Relaxed surfaces of Th2Pd (I4/mcm)

Miller indices refer to the conventional cell with roughly a = 7.3 Å, c = 5.9 Å. A slab's termination, or an adsorbate's site, needn't be the most stable one. Unless it was free, the lattice is the bulk crystal's, which may come from another functional.

A (001) slab (6 Pd and 12 Th atoms), relaxed in RPBE with the first 10 atoms held:
18
Lattice="7.3992 0 0 0 7.3992 0 0 0 23.1204" pbc="T T F"
Th 4.879 1.18 6.727
Th 1.18 2.52 6.727
Th 6.219 4.879 6.727
Th 2.52 6.219 6.727
Pd 0 0 7.99
Pd 3.7 3.7 7.99
Th 2.499 1.201 9.56
Th 6.199 2.499 9.56
Th 1.201 4.9 9.56
Th 4.9 6.199 9.56
Pd 0 0 10.998
Pd 3.7 3.7 10.998
Th 4.969 1.27 12.595
Th 1.27 2.43 12.595
Th 6.13 4.969 12.595
Th 2.43 6.13 12.595
Pd 0 0 13.876
Pd 3.7 3.7 13.876

A (001) slab (6 Pd and 12 Th atoms), relaxed in RPBE with the first 8 atoms held:
18
Lattice="7.3992 0 0 0 7.3992 0 0 0 23.1204" pbc="T T F"
Pd 0 0 6.7
Pd 3.7 3.7 6.7
Th 4.973 1.273 8.003
Th 1.273 2.426 8.003
Th 6.126 4.973 8.003
Th 2.426 6.126 8.003
Pd 0 0 9.56
Pd 3.7 3.7 9.56
Th 2.54 1.159 11.009
Th 6.24 2.54 11.009
Th 1.159 4.859 11.009
Th 4.859 6.24 11.009
Pd 0 0 12.592
Pd 3.7 3.7 12.592
Th 4.891 1.192 13.843
Th 1.192 2.508 13.843
Th 6.208 4.891 13.843
Th 2.508 6.208 13.843

A (001) slab with C added as an adsorbate (1 C, 6 Pd and 12 Th atoms), relaxed in RPBE with the first 8 atoms held:
19
Lattice="7.3992 0 0 0 7.3992 0 0 0 23.1204" pbc="T T F"
Pd 0 0 6.7
Pd 3.7 3.7 6.7
Th 4.973 1.273 8.003
Th 1.273 2.426 8.003
Th 6.126 4.973 8.003
Th 2.426 6.126 8.003
Pd 0 0 9.56
Pd 3.7 3.7 9.56
Th 2.586 1.114 11.02
Th 6.259 2.528 10.968
Th 1.172 4.84 10.968
Th 4.863 6.237 11.004
Pd 3.709 3.657 12.519
Pd 0.044 7.391 12.52
Th 6.24 4.861 13.778
Th 4.993 1.238 13.959
Th 2.464 6.108 13.959
Th 1.276 2.425 14.106
C 2.838 0.864 14.643

A (001) slab with C added as an adsorbate (1 C, 6 Pd and 12 Th atoms), relaxed in RPBE with the first 10 atoms held:
19
Lattice="7.3992 0 0 0 7.3992 0 0 0 23.1204" pbc="T T F"
Th 4.879 1.18 6.727
Th 1.18 2.52 6.727
Th 6.219 4.879 6.727
Th 2.52 6.219 6.727
Pd 0 0 7.99
Pd 3.7 3.7 7.99
Th 2.499 1.201 9.56
Th 6.199 2.499 9.56
Th 1.201 4.9 9.56
Th 4.9 6.199 9.56
Pd 7.31 0.073 11.014
Pd 3.772 3.611 11.014
C 0.554 4.254 11.859
Th 4.838 1.139 12.595
Th 2.152 5.851 12.718
Th 1.161 2.187 12.773
Th 5.887 4.86 12.773
Pd 3.534 3.453 14.023
Pd 7.152 7.234 14.023
